Relaxed surfaces of Ba2AlTaO6 (Fm-3m)

Miller indices refer to the conventional cell with roughly a = 8.0 Å. A slab's termination, or an adsorbate's site, needn't be the most stable one. Unless it was free, the lattice is the bulk crystal's, which may come from another functional.

A (110) slab (8 Al, 16 Ba, 48 O and 8 Ta atoms), relaxed in r2SCAN+rVV10:
80
Lattice="7.9506 0 0 0 11.2438 0 0 0 27.07" pbc="T T F"
O 7.9 1.389 7.972
O 7.9 4.222 7.971
O 0.032 7.011 7.972
O 0.032 9.844 7.971
Ba 1.871 0.134 9.091
O 2.33 2.805 9.077
O 5.699 2.807 9.127
Ta 7.684 2.806 9.083
Ba 1.871 5.477 9.082
Ba 6.062 5.756 9.091
Ta 0.248 8.428 9.083
O 2.234 8.429 9.127
O 5.603 8.427 9.077
Ba 6.061 11.099 9.082
Al 3.977 2.805 9.671
Al 3.956 8.427 9.671
O 4.011 1.359 10.671
O 7.917 1.389 10.702
O 7.923 4.221 10.701
O 4.007 4.252 10.672
O 0.016 7.011 10.702
O 3.922 6.981 10.671
O 0.01 9.843 10.701
O 3.926 9.874 10.672
Al 7.945 5.616 12.012
Al 7.938 11.238 12.012
O 1.965 0.012 12.09
Ba 1.89 2.806 12.057
Ba 6.009 2.804 12.13
O 1.965 5.599 12.098
Ta 3.96 5.616 12.142
O 5.968 5.634 12.09
Ba 1.923 8.426 12.13
Ba 6.042 8.428 12.057
Ta 3.972 11.238 12.142
O 5.968 11.221 12.098
O 3.963 1.418 13.506
O 7.939 1.381 13.512
O 3.97 4.192 13.506
O 7.938 4.229 13.511
O 3.969 7.04 13.506
O 7.945 7.003 13.512
O 3.963 9.814 13.506
O 7.945 9.851 13.511
O 1.993 2.822 14.919
O 5.94 2.788 14.927
Ta 7.948 2.805 14.875
Ba 5.899 5.617 14.888
O 1.993 8.409 14.927
O 5.94 8.444 14.919
Ta 7.936 8.427 14.875
Ba 2.034 11.239 14.888
Al 3.963 2.805 15.005
Ba 2.067 5.615 14.96
Al 3.97 8.427 15.005
Ba 5.866 11.237 14.96
O 0.036 1.44 16.346
O 3.941 1.41 16.316
O 3.985 4.2 16.316
O 7.901 4.169 16.346
O 3.991 7.032 16.316
O 7.897 7.062 16.346
O 0.031 9.791 16.346
O 3.948 9.822 16.316
Al 7.931 5.616 17.347
Al 0.001 11.238 17.347
Ba 5.846 2.665 17.926
Ba 2.086 2.944 17.935
O 1.628 5.616 17.94
Ta 4.224 5.615 17.935
O 6.209 5.614 17.89
Ba 2.087 8.287 17.926
Ba 5.847 8.566 17.935
O 1.724 11.236 17.89
Ta 3.709 11.237 17.935
O 6.305 11.238 17.94
O 3.925 1.41 19.045
O 4.008 4.199 19.046
O 4.008 7.032 19.045
O 3.925 9.821 19.046

A (211) slab (7 Al, 14 Ba, 42 O and 7 Ta atoms), relaxed in r2SCAN+rVV10:
70
Lattice="5.6219 0 0 0 13.7708 0 0 0 27.1754" pbc="T T F"
O 2.811 10.667 7.477
O 2.812 3.823 7.648
Ba 2.811 1.524 8.206
Ba 2.811 8.122 8.497
O 0 1.344 8.786
O 0 8.182 8.844
Al 2.811 4.769 9.031
Ta 2.811 11.669 8.976
O 1.322 12.69 9.421
O 4.301 12.69 9.421
O 1.445 5.821 9.487
O 4.177 5.821 9.487
Al 0 0.197 10.127
Ba 0 3.441 10.156
O 2.811 3.51 10.341
Ta 0 6.952 10.283
O 2.811 10.313 10.28
Ba 0 10.326 10.405
O 1.411 1.146 11.126
O 4.211 1.146 11.126
O 1.443 8.086 11.165
O 4.179 8.086 11.165
Ta 2.811 2.294 11.911
O 0 5.755 11.978
Ba 2.811 5.771 12.043
Al 2.811 9.109 12.007
O 0 12.606 11.963
Ba 2.811 12.705 12.04
O 1.433 10.322 12.743
O 4.189 10.322 12.743
O 1.392 3.453 12.754
O 4.23 3.453 12.754
O 2.811 1.133 13.583
Ba 0 1.186 13.552
Al 0 4.59 13.588
Ba 0 7.995 13.624
O 2.811 8.047 13.592
Ta 0 11.476 13.588
O 1.392 5.728 14.422
O 4.23 5.728 14.422
O 1.433 12.629 14.433
O 4.189 12.629 14.433
Ba 2.811 3.41 15.132
Ba 2.811 10.246 15.136
Al 2.811 0.071 15.169
O 0 3.426 15.197
O 0 10.345 15.213
Ta 2.811 6.887 15.265
O 1.443 1.094 16.01
O 4.179 1.094 16.01
O 1.411 8.035 16.05
O 4.211 8.035 16.05
O 2.811 5.67 16.834
Ba 0 12.626 16.77
Ta 0 2.228 16.893
O 2.811 12.638 16.896
Ba 0 5.739 17.02
Al 0 8.983 17.048
O 1.445 3.36 17.688
O 4.177 3.36 17.689
O 1.321 10.261 17.754
O 4.3 10.262 17.754
Al 2.811 4.412 18.144
Ta 2.811 11.282 18.199
O 0 0.998 18.331
O 0 7.837 18.39
Ba 2.811 1.058 18.679
Ba 2.811 7.656 18.969
O 2.809 5.358 19.527
O 2.811 12.284 19.698

A (210) slab (12 Al, 24 Ba, 72 O and 12 Ta atoms), relaxed in r2SCAN+rVV10 with the first 60 atoms held:
120
Lattice="9.7375 0 0 -3.2458 14.5157 0 0 0 27.3805" pbc="T T F"
Ta 6.492 1.452 11.472
O 2.442 3.263 11.456
O 7.311 3.283 11.472
Al 8.115 5.081 11.472
O -0.819 6.878 11.472
O 4.05 6.898 11.489
Ta 0 8.709 11.472
O 0.819 10.541 11.472
O 5.688 10.521 11.456
Al 1.623 12.338 11.472
O 2.427 14.136 11.472
O -2.442 14.156 11.489
Ba 3.246 0.726 12.361
O 8.13 0.719 12.369
O -0.015 4.361 12.353
Ba 4.869 4.355 12.361
O 1.638 7.977 12.369
Ba 6.492 7.984 12.361
Ba -1.623 11.613 12.361
O 3.231 11.619 12.353
Al 0 0 13.25
O 0.804 1.798 13.25
Ta 1.623 3.629 13.25
O 7.311 5.44 13.233
O 2.442 5.46 13.25
Al 3.246 7.258 13.25
O 4.05 9.055 13.25
Ta 4.869 10.887 13.25
O 0.819 12.698 13.233
O 5.688 12.718 13.25
O 5.673 1.818 13.266
O -0.819 9.076 13.266
O 3.261 2.896 14.147
Ba 8.115 2.903 14.139
Ba 0 6.532 14.139
O 4.854 6.539 14.131
Ba 1.623 10.161 14.139
O 6.507 10.154 14.147
O -1.638 13.797 14.131
Ba 3.246 13.79 14.139
O 4.065 0.38 15.028
O 8.934 0.36 15.011
Al 4.869 2.177 15.028
O 0.804 3.995 15.044
O 5.673 3.975 15.028
Ta 6.492 5.806 15.028
O 2.442 7.617 15.011
O 7.311 7.638 15.028
Al -1.623 9.435 15.028
O -0.819 11.233 15.028
O 4.05 11.253 15.044
Ta 0 13.064 15.028
Ba 1.623 1.452 15.917
O 6.477 1.458 15.908
Ba 3.246 5.081 15.917
O 8.13 5.074 15.925
O -0.015 8.716 15.908
Ba 4.869 8.709 15.917
O 1.638 12.332 15.925
Ba 6.492 12.338 15.917
O 5.902 6.11 8.045
O -0.592 13.368 8.041
Ba 6.568 3.736 8.868
Ba -1.538 7.068 8.858
O 3.298 7.242 8.855
Ba 0.08 10.992 8.867
Ba 1.704 14.322 8.858
O -3.196 14.499 8.856
O 3.945 4.466 9.513
Ta 4.888 6.652 9.512
O -2.543 11.726 9.512
Ta -1.608 13.9 9.511
O 2.514 1.295 9.555
O 5.76 8.552 9.557
O 7.175 1.158 9.697
O -0.895 4.751 9.736
O 0.684 8.41 9.696
O 2.351 12.009 9.734
Al 3.363 2.853 10.003
Al 6.61 10.114 10.006
Ba -0.083 2.177 10.449
Ba 1.649 5.873 10.448
O 4.867 2.152 10.539
O -1.625 9.404 10.532
Ba 3.163 9.444 10.459
Ba 4.893 13.125 10.457
O 6.491 5.81 10.647
O 0.001 13.07 10.638
Al 0.081 4.343 16.635
Al 3.322 11.548 16.658
O -0.898 13.468 16.743
O 8.944 2.684 16.849
O 0.685 6.089 16.828
O 7.25 9.705 16.791
O 2.372 9.9 16.834
O 5.721 6.116 16.864
Ta 1.59 8.069 16.913
O 3.994 13.372 16.874
Ta 8.096 0.639 16.978
O 4.085 2.654 17.004
O 3.231 7.194 17.575
Ba 6.672 3.53 17.717
O 4.708 10.841 17.697
O 0.088 0.018 17.751
O 1.547 3.725 17.801
Ba -1.489 7.326 17.904
Ba 4.745 0.066 18.104
Al 4.725 6.696 18.267
Ta 6.418 10.09 18.447
Ba 0.047 10.88 18.402
Al -1.803 13.493 18.362
O 7.176 1.171 18.483
Ta 3.255 3.45 18.533
O 0.743 8.359 18.52
O -2.585 11.892 18.466
O 5.61 8.177 18.632
O 4.344 5.013 18.889
O -0.37 13.428 19.291
O -1.945 9.509 19.515
O 3.446 2.147 19.7

A (100) slab (3 Al, 6 Ba, 18 O and 3 Ta atoms), relaxed in r2SCAN+rVV10:
30
Lattice="5.6219 0 0 0 5.6219 0 0 0 27.7628" pbc="T T F"
O 0 0 7.897
Ba 2.811 0 7.991
Ta 0 0 9.745
O 1.494 1.425 9.816
O 4.128 1.425 9.816
O 1.494 4.197 9.816
O 4.128 4.197 9.816
Al 2.811 2.811 10.096
Ba 0 2.811 11.818
O 0 0 11.871
Ba 2.811 0 11.887
O 2.811 2.811 11.894
Al 0 0 13.881
O 1.395 1.401 13.881
O 4.227 1.401 13.881
Ta 2.811 2.811 13.881
O 1.395 4.221 13.881
O 4.227 4.221 13.881
O 0 0 15.892
Ba 2.811 0 15.876
Ba 0 2.811 15.945
O 2.811 2.811 15.869
Al 2.811 2.811 17.667
O 1.494 1.425 17.947
O 4.128 1.425 17.947
O 1.494 4.197 17.947
O 4.128 4.197 17.947
Ta 0 0 18.018
Ba 2.811 0 19.772
O 0 0 19.866

A (111) slab (6 Al, 12 Ba, 36 O and 6 Ta atoms), relaxed in r2SCAN+rVV10:
60
Lattice="5.6219 0 0 0 9.7375 0 0 0 29.5708" pbc="T T F"
Al 0 0.005 8.585
Ba 0 3.453 8.844
O 1.434 0.812 8.853
O 4.188 0.812 8.853
O 0 8.104 8.908
Ba 2.811 7.881 9.019
O 2.811 3.162 9.054
O 1.36 5.718 9.124
O 4.262 5.718 9.124
Ta 2.811 1.697 10.153
Ta 0 6.415 10.19
O 1.366 2.406 11.296
O 4.256 2.406 11.296
Ba 2.811 4.873 11.264
O 2.811 9.69 11.287
O 0 4.817 11.372
O 1.427 7.364 11.364
O 4.195 7.364 11.364
Ba 0 9.71 11.506
Al 2.811 8.112 12.434
Al 0 3.252 12.476
O 0 1.637 13.616
Ba 2.811 1.63 13.632
O 1.395 4.036 13.618
O 4.227 4.036 13.618
Ba 0 6.482 13.629
O 2.811 6.503 13.63
O 1.419 8.929 13.636
O 4.202 8.929 13.636
Ta 0 0 14.785
Ta 2.811 4.869 14.785
O 1.419 0.808 15.935
O 4.202 0.808 15.935
O 2.811 3.235 15.941
Ba 0 3.256 15.942
Ba 2.811 8.108 15.939
O 1.395 5.702 15.953
O 4.227 5.702 15.953
O 0 8.101 15.955
Al 2.811 1.626 17.137
Al 0 6.485 17.095
Ba 0 0.027 18.065
O 1.427 2.374 18.207
O 4.195 2.374 18.207
O 0 4.921 18.198
O 2.811 0.048 18.284
Ba 2.811 4.865 18.307
O 1.366 7.332 18.275
O 4.256 7.332 18.275
Ta 0 3.322 19.381
Ta 2.811 8.041 19.417
O 1.36 4.019 20.447
O 4.262 4.019 20.447
O 2.811 6.575 20.517
Ba 2.811 1.856 20.552
O 0 1.634 20.662
Ba 0 6.285 20.727
O 1.434 8.926 20.718
O 4.188 8.926 20.718
Al 0 9.733 20.986

A (210) slab (6 Al, 12 Ba, 36 O and 6 Ta atoms), relaxed in r2SCAN+rVV10 with the first 24 atoms held:
60
Lattice="7.9506 0 0 -3.9753 8.889 0 0 0 26.4834" pbc="T T F"
O 0 0.017 11.472
Ba -1.988 4.445 11.464
Ba 1.988 4.445 11.464
O 0 8.873 11.456
O 0 6.231 12.336
Al 0 1.778 12.353
O 1.969 1.778 12.353
Ta 3.975 1.778 12.353
O 5.981 1.778 12.353
O 3.975 6.214 12.369
O 0 3.539 13.233
O 3.975 3.572 13.25
Ba -1.988 8 13.242
Ba 1.988 8 13.242
O 0 0.897 14.114
O 3.975 0.881 14.147
O -2.006 5.333 14.131
Ta 0 5.333 14.131
O 2.006 5.333 14.131
Al 3.975 5.333 14.131
Ba 1.988 2.667 15.019
Ba 5.963 2.667 15.019
O 0 7.128 15.028
O 3.975 7.095 15.011
O 0.145 2.198 7.639
Ba 1.968 6.304 7.995
O 2.368 3.576 8.521
O 5.762 3.447 8.705
O 3.862 7.977 8.844
Ta -0.264 3.444 8.87
O 0.144 8.012 8.867
Ba 2.028 0.704 9.133
Al 3.991 3.716 9.125
O 0.092 5.254 9.427
Ba 5.915 0.724 9.606
O 4.018 5.345 9.729
O -0.018 2.6 10.529
O 4.003 2.639 10.547
Al -0.005 7.2 10.502
O 1.971 7.037 10.593
O -1.928 7.128 10.589
Ta 4.061 7.158 10.557
O 2.004 0.074 15.89
O -0.028 4.472 15.937
Ta 3.89 8.842 15.926
O 1.928 8.872 15.894
O 3.994 4.511 15.954
Al 0.005 8.8 15.981
O -0.043 1.766 16.754
Ba -1.94 6.387 16.877
O 3.884 1.857 17.057
Al -0.016 3.395 17.359
Ba 1.947 6.407 17.351
Ta 4.239 3.667 17.614
O -0.144 7.988 17.617
O 4.089 8.023 17.639
O 6.164 3.664 17.778
O 1.608 3.535 17.962
Ba 2.007 0.807 18.489
O 3.83 4.913 18.844

A (110) slab (12 Al, 24 Ba, 72 O and 12 Ta atoms), relaxed in r2SCAN+rVV10 with the first 48 atoms held:
120
Lattice="7.9506 0 0 0 11.2438 0 0 0 32.6919" pbc="T T F"
O 0 1.392 13.522
O 3.975 1.419 13.548
O 0 4.229 13.522
O 3.975 4.203 13.548
O 0 7.014 13.522
O 3.975 7.04 13.548
O 3.975 9.825 13.548
O 0 9.851 13.522
Ba 1.988 0 14.94
Ba 5.963 0 14.94
Ta 0 2.811 14.94
O 2.006 2.811 14.94
Al 3.975 2.811 14.94
O 5.944 2.811 14.94
Ba 1.988 5.622 14.94
Ba 5.963 5.622 14.94
Ta 0 8.433 14.94
O 2.006 8.433 14.94
Al 3.975 8.433 14.94
O 5.944 8.433 14.94
O 3.975 1.419 16.333
O 3.975 4.203 16.333
O 3.975 7.04 16.333
O 3.975 9.825 16.333
O 0 1.392 16.359
O 0 4.229 16.359
O 0 7.014 16.359
O 0 9.851 16.359
Al 0 0 17.751
O 1.969 0 17.751
Ta 3.975 0 17.751
O 5.981 0 17.751
Ba 1.988 2.811 17.751
Ba 5.963 2.811 17.751
Al 0 5.622 17.751
O 1.969 5.622 17.751
Ta 3.975 5.622 17.751
O 5.981 5.622 17.751
Ba 1.988 8.433 17.751
Ba 5.963 8.433 17.751
O 0 1.392 19.144
O 0 4.229 19.144
O 0 7.014 19.144
O 0 9.851 19.144
O 3.975 1.419 19.17
O 3.975 4.203 19.17
O 3.975 7.04 19.17
O 3.975 9.825 19.17
O 7.907 1.395 7.991
O 7.907 4.227 7.991
O 0.043 7.017 7.991
O 0.043 9.849 7.991
Ba 1.88 0.143 9.11
O 2.345 2.811 9.099
Ta 7.687 2.811 9.101
Ba 1.879 5.479 9.11
Ba 6.071 5.765 9.11
Ta 0.263 8.433 9.101
O 5.605 8.433 9.099
Ba 6.071 11.101 9.11
O 5.704 2.811 9.152
O 2.247 8.433 9.152
Al 3.985 2.811 9.704
Al 3.965 8.433 9.704
O 4.017 1.367 10.709
O 7.928 1.394 10.717
O 7.929 4.228 10.717
O 4.017 4.255 10.709
O 0.022 7.016 10.717
O 3.933 6.989 10.709
O 0.022 9.85 10.717
O 3.933 9.877 10.709
Al 0 0 12.038
Al 0 5.622 12.038
O 1.977 0.017 12.112
Ba 1.882 2.811 12.082
Ba 6.037 2.811 12.149
O 1.977 5.605 12.112
O 5.973 5.639 12.112
Ba 1.914 8.433 12.149
Ba 6.069 8.433 12.082
O 5.973 11.227 12.112
Ta 3.975 0 12.171
Ta 3.975 5.622 12.171
Ba 5.889 0 20.542
Ta 0 2.811 20.521
Ba 2.062 5.622 20.542
Ta 0 8.433 20.521
Ba 2.093 0 20.61
O 1.998 2.794 20.58
O 5.952 2.828 20.58
Ba 5.857 5.622 20.61
O 1.998 8.45 20.58
O 5.952 8.416 20.58
Al 3.975 2.811 20.654
Al 3.975 8.433 20.654
O 3.998 1.417 21.975
O 7.909 1.444 21.983
O 0.042 4.178 21.983
O 3.953 4.205 21.975
O 3.953 7.039 21.975
O 0.042 7.066 21.983
O 3.997 9.827 21.975
O 7.909 9.8 21.983
Al 7.941 0 22.988
Al 0.01 5.622 22.988
O 6.222 0 23.54
O 1.728 5.622 23.54
O 1.63 0 23.593
Ta 4.239 0 23.591
Ba 2.095 2.668 23.582
Ba 5.855 2.954 23.581
Ta 3.712 5.622 23.591
O 6.32 5.622 23.593
Ba 5.855 8.29 23.582
Ba 2.096 8.576 23.581
O 4.018 1.416 24.701
O 3.932 4.206 24.701
O 3.932 7.038 24.701
O 4.018 9.828 24.701

A (211) slab (11 Al, 22 Ba, 66 O and 11 Ta atoms), relaxed in r2SCAN+rVV10 with the first 34 atoms held:
110
Lattice="5.6219 0 0 0 13.7708 0 0 0 33.6671" pbc="T T F"
O 1.392 5.727 14.392
O 4.229 5.727 14.392
O 1.419 12.634 14.407
O 4.203 12.634 14.407
Al 2.811 0 15.211
Ba 2.811 3.443 15.211
O 0 3.453 15.196
Ta 2.811 6.885 15.211
O 0 10.317 15.226
Ba 2.811 10.328 15.211
O 1.419 1.137 16.015
O 4.203 1.137 16.015
O 1.392 8.044 16.03
O 4.229 8.044 16.03
Ta 0 2.295 16.834
Ba 0 5.738 16.834
O 2.811 5.727 16.849
Al 0 9.181 16.834
Ba 0 12.623 16.834
O 2.811 12.634 16.818
O 1.392 10.317 17.637
O 4.229 10.317 17.637
O 1.419 3.453 17.653
O 4.203 3.453 17.653
O 0 8.044 18.441
O 0 1.137 18.472
Ba 2.811 1.148 18.456
Al 2.811 4.59 18.456
Ba 2.811 8.033 18.456
Ta 2.811 11.476 18.456
O 1.419 5.727 19.26
O 4.203 5.727 19.26
O 1.392 12.634 19.275
O 4.229 12.634 19.275
O 2.812 10.66 7.484
O 2.803 3.8 7.655
Ba 2.796 1.505 8.234
Ba 2.811 8.118 8.489
O 0.012 1.329 8.799
O 0 8.178 8.828
Al 2.81 4.752 9.032
Ta 2.811 11.662 8.983
O 1.32 12.679 9.427
O 4.297 12.687 9.426
O 1.445 5.815 9.477
O 4.176 5.814 9.475
Al 0.001 0.188 10.146
Ba 0 3.425 10.152
Ta 0 6.948 10.262
O 2.812 10.307 10.286
O 2.811 3.506 10.356
Ba 0 10.322 10.401
O 1.413 1.141 11.143
O 4.21 1.142 11.139
O 1.441 8.082 11.155
O 4.18 8.081 11.155
Ta 2.812 2.285 11.944
O 0 5.747 11.961
Ba 2.811 5.765 12.016
Al 2.811 9.126 12.007
O 5.621 12.598 11.953
Ba 2.812 12.704 12.044
O 1.429 10.321 12.738
O 4.194 10.321 12.738
O 1.388 3.455 12.762
O 4.235 3.454 12.762
Al 0 4.585 13.529
O 2.812 1.134 13.606
Ba 0.001 1.174 13.564
Ba 0 8.014 13.577
O 2.811 8.051 13.582
Ta 0 11.488 13.581
Al 0 0.005 20.138
Ba 5.621 3.416 20.103
O 2.81 3.457 20.061
Ta 0 6.873 20.087
Ba 0 10.347 20.09
O 2.811 10.31 20.085
O 1.387 1.136 20.905
O 4.234 1.136 20.905
O 1.428 8.04 20.929
O 4.193 8.04 20.929
Ba 2.81 5.657 21.623
Ta 2.81 2.305 21.723
O 0.001 5.763 21.715
Al 2.811 9.236 21.66
O 0 12.614 21.706
Ba 2.811 12.596 21.651
O 1.412 3.448 22.528
O 4.209 3.45 22.524
O 1.442 10.28 22.512
O 4.181 10.28 22.512
O 2.811 1.084 23.311
Ba 0 8.039 23.267
O 2.81 8.055 23.381
Ta 0 11.413 23.405
Ba 0 1.166 23.515
Al 5.621 4.402 23.521
O 1.325 5.674 24.241
O 4.302 5.682 24.24
O 1.446 12.547 24.192
O 4.177 12.546 24.19
Al 2.812 13.609 24.635
Ta 2.811 6.699 24.684
O 0 10.184 24.839
O 5.61 3.261 24.868
Ba 2.811 10.243 25.178
Ba 2.826 3.085 25.433
O 2.819 0.791 26.012
O 2.81 7.702 26.183

A (210) slab (18 Al, 36 Ba, 108 O and 18 Ta atoms), relaxed in r2SCAN+rVV10 with the first 62 atoms held:
180
Lattice="9.7375 0 0 -3.2458 14.5157 0 0 0 32.714" pbc="T T F"
O 5.673 1.818 13.266
O -0.819 9.076 13.266
O 3.261 2.896 14.147
Ba 8.115 2.903 14.139
Ba 0 6.532 14.139
O 4.854 6.539 14.131
Ba 1.623 10.161 14.139
O 6.507 10.154 14.147
O -1.638 13.797 14.131
Ba 3.246 13.79 14.139
O 4.065 0.38 15.028
O 8.934 0.36 15.011
Al 4.869 2.177 15.028
O 0.804 3.995 15.044
O 5.673 3.975 15.028
Ta 6.492 5.806 15.028
O 2.442 7.617 15.011
O 7.311 7.638 15.028
Al -1.623 9.435 15.028
O -0.819 11.233 15.028
O 4.05 11.253 15.044
Ta 0 13.064 15.028
Ba 1.623 1.452 15.917
O 6.477 1.458 15.908
Ba 3.246 5.081 15.917
O 8.13 5.074 15.925
O -0.015 8.716 15.908
Ba 4.869 8.709 15.917
O 1.638 12.332 15.925
Ba 6.492 12.338 15.917
Ta 8.115 0.726 16.806
O 4.065 2.537 16.789
O 8.934 2.557 16.806
Al 0 4.355 16.806
O 0.804 6.152 16.806
O 5.673 6.173 16.822
Ta 1.623 7.984 16.806
O 2.442 9.815 16.806
O 7.311 9.795 16.789
Al 3.246 11.613 16.806
O -0.819 13.43 16.822
O 4.05 13.41 16.806
Ba 4.869 0 17.694
O 1.608 3.636 17.686
Ba 6.492 3.629 17.694
Ba -1.623 7.258 17.694
O 3.261 7.251 17.703
Ba 0 10.887 17.694
O 4.854 10.894 17.686
O -3.231 14.509 17.703
O 2.427 1.072 18.583
O 7.296 1.092 18.6
Ta 3.246 2.903 18.583
O -0.804 4.714 18.567
O 4.065 4.734 18.583
Al 4.869 6.532 18.583
O 0.804 8.35 18.6
O 5.673 8.33 18.583
Ta 6.492 10.161 18.583
O -2.427 11.992 18.583
O 2.442 11.972 18.567
Al -1.623 13.79 18.583
O 5.975 6.158 8.021
O -0.557 13.312 8.028
Ba -1.41 7.025 8.835
O 3.378 7.249 8.822
O -3.179 14.462 8.82
Ba 6.457 3.734 8.876
Ba 0.122 10.959 8.872
Ba 1.697 14.343 8.868
O 3.873 4.289 9.393
Ta 5.025 6.833 9.467
O 5.821 8.642 9.487
O -2.472 11.758 9.549
Ta -1.605 13.834 9.483
O 2.526 1.2 9.561
O 7.187 1.15 9.7
O -0.863 4.737 9.723
O 0.74 8.391 9.707
O 2.392 11.992 9.728
Al 3.344 2.752 10.03
Al 6.68 10.152 10.056
Ba -0.057 2.178 10.389
Ba 1.773 5.802 10.38
Ba 3.199 9.482 10.448
Ba 4.901 13.107 10.426
O 4.867 2.089 10.591
O 6.522 5.844 10.608
O -1.575 9.394 10.552
O 0.048 13.038 10.639
O 2.37 3.227 11.433
Al 8.157 5.063 11.43
O 4.13 6.931 11.421
O 5.646 10.54 11.423
Al 1.655 12.33 11.439
Ta 6.545 1.422 11.493
O 7.295 3.287 11.473
O -0.787 6.868 11.478
Ta 0.079 8.661 11.493
O 0.837 10.523 11.488
O -2.41 14.136 11.453
O 2.463 14.115 11.493
O 8.179 0.706 12.329
Ba 4.9 4.418 12.327
O 1.702 7.958 12.336
Ba 3.233 0.654 12.383
O -0.009 4.348 12.358
Ba 6.512 7.935 12.404
O 3.244 11.605 12.361
Ba -1.568 11.674 12.37
O 0.804 1.796 13.228
O 7.319 5.443 13.248
O 2.458 5.453 13.182
Al 3.288 7.252 13.18
O 4.063 9.059 13.217
O 5.689 12.712 13.215
Al -3.218 14.512 13.181
Ta 1.595 3.631 13.258
Ta 4.847 10.903 13.27
O 0.836 12.688 13.263
O 6.504 5.822 19.444
Ba -0.046 2.157 19.504
O 4.871 2.169 19.493
Ba 1.627 5.853 19.547
O -1.609 9.439 19.532
Ba 3.243 9.361 19.526
O 0.003 13.048 19.472
Ba 4.886 13.125 19.494
O 2.396 3.281 20.346
Al 0.066 8.675 20.304
O -2.44 14.153 20.276
Al 6.508 1.457 20.38
O 7.277 3.263 20.39
Ta 8.116 5.064 20.419
O 4.076 6.897 20.368
O 0.785 10.503 20.404
O 5.69 10.526 20.362
Ta 1.651 12.339 20.357
O 2.417 14.145 20.378
O -0.825 6.965 20.456
Ba -1.682 11.734 21.126
Ba 3.122 0.734 21.181
O 8.003 0.729 21.245
Ba 4.803 4.388 21.191
Ba 6.424 7.986 21.294
O 1.557 8.057 21.276
O -0.002 4.393 21.439
O 3.235 11.596 21.386
Al 1.666 3.587 21.996
Al 4.928 10.892 21.965
O 5.566 1.722 22.095
O 0.697 1.907 22.127
O 7.158 5.482 22.073
O 5.534 12.686 22.11
O 2.376 5.426 22.193
O 4.042 9.185 22.174
O 0.812 12.676 22.183
Ta 9.637 0.086 22.272
Ta 3.211 7.214 22.374
O -0.867 9.285 22.457
O -1.694 13.764 22.889
O 3.023 2.873 23.016
O 4.919 6.578 23.13
Ba 1.704 10.104 23.062
O 6.304 10.357 23.144
Ba 3.3 13.868 23.247
Ba -0.21 6.713 23.469
Al -0.19 13.258 23.575
Ta 4.738 2.113 23.739
Al 6.253 5.509 23.7
Ba 8.117 2.937 23.785
O 5.476 3.918 23.77
O 3.929 0.225 23.944
O 8.811 0.395 23.867
O 2.263 7.721 23.856
Ta -1.723 10.105 23.912
O -0.575 11.631 24.267
O 7.689 5.464 24.622
O 6.116 1.543 24.818
O -1.566 8.81 25.099
